Relaxed structures: amorphous Si23As10Se67

A learned potential made each cell by melting and quenching, and DFT then relaxed it at 0 K.

A cell of the glass, with its volume free (10 As, 67 Se and 23 Si atoms), relaxed in r2SCAN+rVV10:
100
Lattice="14.4321 0 0 0 14.4321 0 0 0 14.4321" pbc="T T T"
Se 5.949 0.964 0.084
Si 13.279 10.952 0.101
Se 2.452 0.76 0.398
Se 7.719 5.504 0.394
Si 1.099 9.084 0.428
Si 4.293 13.835 0.559
Se 4.794 9.546 0.785
Se 3.993 4.191 0.985
Se 7.377 11.899 0.998
Se 13.122 5.287 1.179
Se 0.82 11.267 1.181
Se 11.407 11.73 1.188
As 0.439 3.655 1.671
Se 2.056 7.651 1.742
As 9.621 4.709 2.036
Si 5.619 11.105 2.217
Se 7.127 2.579 2.493
Se 8.832 0.965 2.661
Se 13.668 1.774 2.667
Se 10.321 6.9 2.668
Se 4.306 12.962 2.652
Si 12.403 6.072 3.183
Se 8.016 4.4 3.736
Se 4.799 6.797 3.662
Se 1.215 4.422 3.818
Se 13.624 7.841 3.926
Se 2.522 10.093 4.229
Se 6.234 10.145 4.192
Se 10.383 9.82 4.444
Si 13.881 3.135 4.467
Si 4.373 8.85 4.619
Se 11.969 4.408 4.717
Se 11.87 13.449 4.698
Si 8.751 0.368 4.902
Se 8.318 12.556 4.932
Si 12.184 8.806 5.454
Si 10.403 11.857 5.501
Se 1.495 13.305 5.578
Si 5.55 6.559 5.816
Se 10.787 0.755 5.89
Se 7.077 1.454 5.98
Se 7.854 7.03 5.968
Si 2.902 11.563 5.996
Se 13.67 10.417 6.085
Se 14.255 1.805 6.279
Se 4.996 12.406 6.356
Se 5.046 4.496 6.611
Se 4.293 8.179 6.802
Se 11.651 7.36 7.161
Se 8.749 4.324 7.393
Se 7.19 9.991 7.438
Se 0.918 5.037 7.561
Se 10.492 11.659 7.775
Si 1.272 12.956 7.834
As 4.554 14.371 7.754
As 8.342 2.004 8.027
Si 13.968 3.295 7.982
Se 2.095 10.838 8.032
Si 12.719 11.254 7.995
Si 7.836 7.924 8.105
Si 6.672 4.666 8.221
Se 11.753 3.806 8.254
As 13.709 7.971 8.447
Se 13.578 13.297 8.544
Se 2.5 14.388 9.09
Se 7.864 13.201 9.174
Se 9.747 8.377 9.306
Si 7.225 11.015 9.439
Se 6.51 2.74 9.477
Se 6.488 6.593 9.455
Se 2.519 7.335 9.79
Se 13.04 9.864 9.77
As 5.604 13.699 9.948
Se 14.318 2.292 10.034
As 1.066 5.41 9.996
Se 10.897 0.712 10.243
Si 12.045 2.667 10.208
Se 5.115 11.339 10.206
Se 13.374 6.566 10.36
Se 8.279 9.544 10.868
As 9.642 5.119 11.476
Se 3.842 3.084 12.1
Si 2.595 7.486 12.081
Se 11.586 3.835 12.155
As 9.739 0.89 12.397
Se 13.13 12.194 12.6
Se 9.386 12.929 12.568
Se 2.036 9.545 12.722
Se 4.703 6.814 12.76
Se 7.804 4.201 12.85
Se 1.364 5.769 13.026
Se 10.408 6.826 13.029
Se 4.196 12.49 13.199
Si 3.503 4.987 13.332
As 6.028 10.937 13.642
Si 11.343 13.011 13.746
Se 8.384 7.578 13.823
Se 11.478 0.841 14.068
Si 4.078 2.232 14.213
Se 13.288 8.698 14.312

A cell of the glass, with its volume free (10 As, 67 Se and 23 Si atoms), relaxed in r2SCAN+rVV10:
100
Lattice="14.5506 0 0 0 14.5506 0 0 0 14.5506" pbc="T T T"
Si 14.212 12.903 0.039
Se 4.377 5.675 0.116
Se 10.862 5.299 0.179
Se 6.264 9.113 0.319
Si 7.534 1.883 0.352
Si 2.1 5.709 0.427
Se 9.267 12.738 0.437
Se 9.968 8.861 0.725
Se 1.312 3.576 0.812
Se 2.646 10.143 0.763
Se 1.623 13.74 0.885
Se 7.295 4.05 1.047
Si 9.558 3.714 1.136
Si 11.415 13.274 1.051
Se 12.904 11.568 1.371
Se 5.491 12.601 1.396
Si 4.779 10.417 1.504
Si 10.538 6.93 1.752
Se 1.521 7.265 2.004
Se 7.191 0.81 2.359
Si 8.807 13.74 2.425
Se 12.577 6.975 2.751
Si 1.33 3.048 3.047
Se 8.665 6.689 3.04
Se 10.929 14.359 3.005
Se 10.375 3.258 3.245
Se 0.11 1.143 3.297
Se 3.987 4.938 3.523
Si 5.961 12.184 3.607
Se 5.029 10.096 3.778
Se 3.396 2.688 3.935
Si 2.008 6.061 3.886
Se 8.205 12.18 4.011
Si 9.253 4.914 4.329
Se 0.323 4.618 4.386
Se 14.315 9.986 4.356
Si 12.598 8.443 4.52
Se 10.571 9.454 4.74
Se 7.158 4.356 5.043
Se 4.908 13.704 4.973
As 13.681 1.829 5.426
Se 2.481 7.519 5.56
Se 8.437 0.763 5.659
Si 0.569 8.688 6.034
Se 12.817 14.181 5.996
Se 10.573 5.582 6.062
Se 1.739 12.583 6.082
Se 13.335 7.308 6.38
Si 6.415 0.029 6.464
Si 7.58 2.701 6.531
Se 0.985 1.62 6.98
As 10.859 3.359 6.969
Se 8.013 9.898 6.995
Se 5.497 2.044 7.139
As 10.307 9.092 7.118
Si 0.258 14.016 7.061
Se 4.932 8.393 7.767
Se 11.759 10.93 7.797
Se 1.194 9.438 8.11
Si 1.612 11.662 8.15
Se 6.683 13.234 8.25
Se 8.848 3.267 8.348
Se 4.379 6.195 8.547
Se 12.488 4.063 8.569
Si 7.04 8.628 8.639
As 10.077 0.101 8.835
Se 7.963 6.592 9.027
Se 0.05 13.062 9.125
Se 2.238 6.232 9.438
As 13.008 1.86 9.519
Se 3.464 11.591 9.47
As 7.731 0.393 9.671
Se 12.454 9.685 9.691
Se 9.908 12.415 9.831
Se 4.161 0.628 10.178
Se 11.011 1.281 10.735
Se 7.227 9.603 10.704
As 2.827 13.347 11.001
Si 8.05 7.526 11.134
Se 14.144 3.07 11.3
Se 8.3 13.369 11.394
As 3.213 2.311 11.642
Se 10.265 7.189 11.576
As 12.102 11.113 11.576
As 3.126 6.073 11.692
Se 3.808 8.383 12.004
Se 1.005 1.441 12.237
Se 9.917 10.751 12.526
Se 7.008 6.35 12.781
Se 12.997 9.102 12.824
Se 0.58 11.732 12.831
Se 4.263 12.47 12.778
Se 1.05 6.14 12.994
Se 6.355 1.196 13.069
Si 10.78 8.766 13.143
Si 5.203 7.556 13.566
Se 4.137 1.674 13.826
Si 2.46 12.064 14.091
Se 12.65 14.486 14.074
Se 9.742 1.897 14.307

A cell of the glass, with its volume free (10 As, 67 Se and 23 Si atoms), relaxed in r2SCAN+rVV10:
100
Lattice="14.6299 0 0 0 14.6299 0 0 0 14.6299" pbc="T T T"
Se 4.28 2.83 0.576
Si 12.99 4.099 0.892
Se 2.567 4.56 0.881
Se 12.475 13.304 0.953
Se 7.954 3.065 1.146
Se 13.686 1.982 1.406
As 14.428 5.836 1.638
Se 11.015 4.899 1.717
Se 6.041 9.834 1.712
Se 3.483 12.313 1.696
As 12.208 7.017 1.919
Se 8.144 12.856 2.094
Se 5.537 5.642 2.671
Se 8.933 7.636 2.797
Si 6.769 3.754 3.001
Se 10.997 10.497 3.029
Si 4.447 10.769 3.033
Se 1.58 12.826 3.05
Si 7.315 11.019 3.214
Se 9.985 1.174 3.575
Se 5.62 1.863 3.602
Si 14.179 2.156 3.617
Se 1.846 2.523 3.62
Se 2.819 9.372 3.836
Si 7.265 6.478 3.899
Si 9.08 9.624 3.933
Si 9.269 13.664 3.892
Si 14.01 5.536 3.989
Se 12.673 7.333 4.303
Se 11.053 12.323 4.515
Se 13.707 0.169 4.557
Se 8.211 4.527 4.623
Se 12.898 3.679 4.705
Si 1.772 11.221 4.679
Se 5.731 11.607 4.761
Se 1.246 5.865 5.293
Se 6.113 7.748 5.367
Si 1.967 3.704 5.576
Se 14.344 10.891 5.571
As 9.034 1.491 5.798
Se 8.029 13.94 5.801
Se 5.194 2.106 5.922
As 1.033 0.385 6.026
Se 4.14 4.186 6.129
Se 9.433 9.567 6.191
Se 2.878 11.956 6.58
Si 7.642 8.374 6.917
Se 11.144 1.299 7.063
Se 0.809 2.504 7.138
Si 0.742 11.91 7.383
Se 2.529 8.028 7.618
Se 14.593 13.971 7.93
Se 8.459 6.705 8.253
Se 13.566 7.362 8.433
Se 6.302 9.49 8.386
Se 10.279 13.01 8.822
Se 5.289 13.17 8.854
Si 10.111 0.644 8.96
Se 7.869 1.187 8.958
Si 1.115 7.076 9.121
As 2.66 9.746 9.341
Se 0.483 10.797 9.316
Se 1.618 4.84 9.375
Se 3.64 1.775 9.729
Si 7.068 7.78 9.703
Si 7.102 13.914 10.039
Se 14.136 4.014 10.073
Si 4.292 14.386 10.539
Se 5.637 6.248 10.63
As 1.473 1.176 10.668
As 12.943 7.633 10.726
Se 11.671 9.726 10.654
Se 8.858 12.604 10.664
Se 11.111 1.664 10.76
Se 10.976 6.282 11.004
Se 1.77 8.206 11.003
Se 2.365 13.685 11.491
Se 7.892 8.786 11.571
Se 6.058 14.376 12.012
As 9.109 1.476 12.119
Se 12.481 13.002 12.081
Se 8.812 3.92 12.348
Si 14.622 3.981 12.327
Si 6.276 7.454 12.467
Se 1.484 2.334 12.836
Si 11.373 9.312 12.873
Se 0.608 6.076 12.994
Se 5.245 3.179 13.119
Se 4.693 9.002 13.062
Se 10.964 7.063 13.227
Se 12.547 3.814 13.276
As 2.967 5.757 13.478
As 12.392 0.2 13.672
Se 9.98 10.836 13.834
Si 7.182 4.148 13.901
Se 13.304 9.838 14.034
Si 12.1 11.774 13.957
Se 10.057 0.629 14.153
Se 7 6.391 14.336
Se 3.354 7.836 14.626

A cell of the glass, with its volume free (10 As, 67 Se and 23 Si atoms), relaxed in r2SCAN+rVV10:
100
Lattice="14.5104 0 0 0 14.5104 0 0 0 14.5104" pbc="T T T"
Se 0.353 0.066 0.189
Se 0.096 4.682 0.212
Si 3.34 8.689 0.296
Si 14.218 12.377 0.287
Se 8.19 2.871 0.507
Se 4.928 7.04 0.524
Se 10.9 5.555 0.9
Se 1.247 8.077 1.015
Se 11.81 2.189 1.066
Se 7.223 11.88 1.095
As 6.576 14.188 1.241
Si 10.069 3.575 1.603
Se 3.642 10.54 1.586
Si 1.575 9.893 2.352
Se 0.019 11.597 2.44
Se 4.464 13.765 2.358
Si 7.667 2.356 2.678
Se 5.476 3.01 2.926
Se 13.128 7.725 3.001
Se 2.081 2.015 3.115
Se 10.156 9.98 3.099
Se 8.002 0.174 3.151
Si 4.189 1.193 3.488
Se 1.335 5.443 3.496
Se 9.241 3.621 3.743
Se 6.886 8.359 3.79
Si 0.397 7.339 4.38
Si 11.665 8.788 4.37
Se 1.724 9.209 4.563
Si 8.878 8.998 4.742
Se 13.073 3.318 4.868
Si 1.959 1.528 5.349
Se 10.245 7.243 5.291
Si 0.401 4.566 5.403
Se 4.426 5.97 5.382
Se 11.12 0.595 5.567
Se 4.019 0.619 5.717
Si 5.945 7.637 5.722
Se 0.327 14.486 5.722
Se 12.597 10.168 5.919
As 10.653 11.658 5.924
Si 13.129 1.457 6.223
Se 4.721 11.462 6.236
Se 6.949 3.15 6.353
Se 14.323 6.528 6.452
Se 8.66 10.381 6.533
Se 1.821 3.363 6.724
Si 5.75 4.99 6.983
Se 5.318 9.301 7.158
Se 7.221 6.729 7.377
Si 10.345 0.03 7.668
Se 8.123 14.494 7.725
As 2.279 9.229 8.051
Se 11.16 12.439 8.154
Si 4.651 11.94 8.484
As 13.377 1.855 8.593
As 6.65 2.569 8.668
Se 4.796 4.236 8.876
Se 0.023 8.999 9.018
Se 14.288 14.138 9.087
Se 4.811 14.15 9.111
Se 11.094 1.578 9.183
Se 8.496 4.007 9.335
Se 3.068 7.348 9.358
Se 2.683 11.205 9.384
Se 6.555 11.144 9.508
Se 0.139 5.036 9.554
Si 0.873 7.124 10.003
Si 6.35 13.169 10.519
Se 8.401 14.26 10.642
Se 12.178 10.277 10.882
Se 13.222 13.816 11.188
Se 6.419 7.119 11.448
Se 0.929 2.197 11.592
As 3.233 1.436 11.684
Se 8.398 3.578 11.665
Se 9.948 10.486 11.681
Se 9.865 6.75 11.848
Se 2.458 13.675 11.842
Se 6.376 2.443 11.961
Se 12.241 4.05 12.194
As 14.475 4.921 12.177
Se 0.281 7.3 12.201
Se 3.378 5.107 12.264
Si 0.459 0.114 12.402
Se 3.444 9.014 12.554
Se 5.472 12.868 12.605
Si 4.558 7.037 12.744
Si 10.12 8.66 13.073
Si 12.834 10.529 13.053
Se 8.775 14.118 13.108
As 7.914 6.491 13.222
Se 0.58 10.957 13.227
As 7.673 12.019 13.26
As 5.065 3.846 13.497
Se 3.784 1.904 14.011
Se 12.014 12.37 14.146
Se 12.108 8.685 14.201
Si 12.45 4.102 14.488
Se 8.351 8.584 14.471

A cell of the glass, with its volume free (10 As, 67 Se and 23 Si atoms), relaxed in r2SCAN+rVV10:
100
Lattice="14.5939 0 0 0 14.5939 0 0 0 14.5939" pbc="T T T"
Se 11.569 9.984 0.099
Se 8.175 9.061 0.292
Si 13.786 9.49 0.43
As 6.811 11.117 0.382
Se 2.258 5.952 0.512
Se 0.57 11.281 0.703
Si 13.529 12.791 1.228
Se 2.785 2.332 1.407
Se 5.206 13.584 1.405
Se 8.466 12.056 1.814
Si 1.779 4.31 2.02
Se 5.266 9.988 1.956
Se 14.507 0.009 2.196
Si 7.028 8.58 2.188
Se 14.122 4.072 2.266
Se 6.626 6.332 2.433
Se 13.546 8.269 2.362
Se 7.234 14.026 2.463
Se 1.239 7.938 2.687
Se 12.026 12.156 2.828
Se 5.857 2.58 3.403
Si 3.597 2.592 3.505
Se 11.522 1.255 3.742
Si 12.925 14.042 3.756
Se 10.165 5.688 3.937
Se 2.737 4.653 4.059
Si 8.093 6.678 4.157
Se 8.199 8.941 4.15
Se 2.736 0.723 4.519
Se 1.726 9.405 4.527
As 4.037 8.882 4.634
Se 8.716 2.37 4.834
Si 10.263 0.614 5.571
Se 0.268 2.371 5.634
Se 9.425 13.229 5.639
As 6.446 2.486 5.76
Se 13.72 13.638 5.836
Se 12.932 3.773 5.859
As 9.605 4.53 5.943
Se 7.506 5.713 6.16
Se 4.254 10.676 6.256
As 12.283 11.741 6.254
Se 6.012 0.205 6.419
Se 4.387 7.19 6.438
Se 13.64 7.237 6.37
Si 3.775 0.656 6.549
Se 14.248 10.594 7.258
Se 11.128 1.398 7.537
Si 13.475 5.284 7.476
Se 2.649 13.554 7.508
Se 3.475 2.638 7.661
Si 4.866 9.019 7.693
Si 1.157 2.655 7.752
Si 13.315 8.714 8.079
Se 7.098 9.172 8.142
Se 0.877 4.802 8.444
Se 11.827 12.304 8.532
Se 11.083 8.857 8.565
Si 10.602 14.162 8.779
Se 11.721 5.006 8.944
Se 5.136 12.025 9.096
Se 0.406 1.199 9.361
Se 8.432 13.932 9.54
Se 3.634 8.654 9.606
As 2.547 0.084 9.652
Se 5.71 5.078 9.805
Si 10.942 6.967 9.849
As 6.97 10.909 9.779
Se 8.773 2.995 9.898
Se 8.657 6.835 9.88
Se 14.563 8.005 9.869
Si 7.825 4.9 10.71
Se 1.794 12.637 10.694
Se 11.61 0.071 10.817
As 5.16 9.349 11.322
Se 2.4 5.939 11.418
Se 13.166 10.982 11.439
Si 9.583 13.992 11.537
Si 4.629 5.631 11.731
Si 13.361 8.722 11.691
Se 5.468 13.701 11.897
Se 11.505 7.43 12.015
Si 9.269 2.825 12.123
Se 11.489 3.333 12.195
Si 3.481 12.637 12.24
Se 9.558 11.865 12.426
Se 5.587 7.417 12.791
Se 8.012 4.555 12.97
Se 3.736 10.455 12.955
Se 8.696 0.834 13.124
Si 11.751 11.631 13.112
Se 4.561 3.839 13.175
Se 0.719 3.059 13.299
Si 2.397 4.582 13.26
Se 0.178 8.191 13.411
Se 12.517 13.619 13.943
As 4.924 0.336 13.97
Se 2.719 13.949 13.968
Se 11.929 2.916 14.498
As 13.707 4.513 14.518

A cell of the glass, with its volume free (10 As, 67 Se and 23 Si atoms), relaxed in r2SCAN+rVV10:
100
Lattice="14.5269 0 0 0 14.5269 0 0 0 14.5269" pbc="T T T"
Se 5.893 11.178 0.043
As 3.631 11.977 0.048
As 10.967 0.69 0.144
Si 14.199 2.024 0.211
As 11.748 7.807 0.185
Se 10.339 10.911 0.183
Se 0.978 0.121 0.299
Si 2.686 8.038 0.269
Si 0.079 5.759 0.493
Se 5.707 4.073 0.89
Se 1.024 3.694 0.976
Si 5.675 1.893 1.478
As 5.554 9.302 1.524
Se 12.41 1.979 1.59
Se 7.895 8.677 1.626
Se 13.326 11.962 1.718
Si 11.067 12.09 2.019
Se 9.999 14.098 2.103
Se 14.525 7.095 2.343
Se 3.096 12.04 2.44
Se 6.541 13.526 2.35
Se 3.577 1.298 2.454
Se 2.343 7.397 2.452
Se 7.067 1.227 3.157
Si 4.439 13.69 3.207
Si 7.419 8.252 3.811
Se 5.542 6.947 3.855
Se 4.103 3.265 3.967
Se 10.494 11.327 4.114
Se 7.98 4.035 4.289
Se 11.84 9.424 4.297
Se 2.179 4.249 4.533
Se 13.331 3.143 4.731
Se 1.103 0.157 4.827
Se 6.705 10.167 4.82
Se 9.155 7.263 4.958
As 13.844 10.372 5.307
Se 3.175 9.913 5.413
Se 4.616 13.427 5.448
Se 10.033 1.123 5.59
As 5.148 8.595 5.813
Se 0.027 8.131 5.89
Si 0.16 1.873 6.04
As 6.44 4.793 5.971
Si 8.951 3.045 6.141
Si 2.822 0.02 6.325
Si 11.804 2.414 6.277
Se 7.829 6.724 6.796
As 1.779 3.393 6.912
Si 1.978 8.689 6.915
Se 3.671 2.007 6.998
Se 10.685 4.236 7.045
Se 3.09 6.738 7.269
Se 9.4 10.286 7.399
Se 13.052 11.277 7.385
Se 7.187 2.991 7.532
Se 13.173 1.191 7.635
Se 11.878 7.598 8.086
Se 2.136 13.335 8.125
Si 11.488 9.82 8.25
Se 6.859 12.798 8.389
Se 5.649 9.271 8.586
Se 1.646 9.803 8.885
Si 8.871 11.825 8.989
Se 10.512 13.375 9.219
Se 4.403 4.486 9.283
Si 2.7 6.096 9.516
As 8.855 0.576 9.684
Si 3.711 9.418 9.817
Si 6.211 11.121 9.82
Si 2.361 0.201 9.953
Se 1.34 2.242 9.953
Se 0.701 5.476 10.002
Se 4.522 0.829 10.445
As 12.458 7.846 10.445
Se 11.694 10.153 10.494
Si 3.462 2.865 10.578
Se 10.23 2.347 10.654
Se 8.157 10.823 10.95
Se 3.685 7.545 11.062
Se 4.302 11.291 11.051
Se 10.529 6.557 11.274
Se 1.255 13.234 11.315
Se 7.069 3.644 11.831
Se 8.055 14.466 11.89
Si 8.7 2.078 12.325
Se 13.537 1.859 12.545
Se 12.66 12.838 12.636
Se 3.401 3.658 12.723
Si 14.451 14.291 12.843
Se 9.902 7.794 13.13
Si 5.493 3.051 13.36
Se 1.426 6.728 13.425
Se 13.357 9.206 13.464
Se 5.675 0.83 14.016
Se 2.07 10.183 14.127
Se 12.507 5.57 14.173
Si 12.559 11.199 14.228
Se 9.365 2.51 14.449
Se 4.892 7.645 14.41
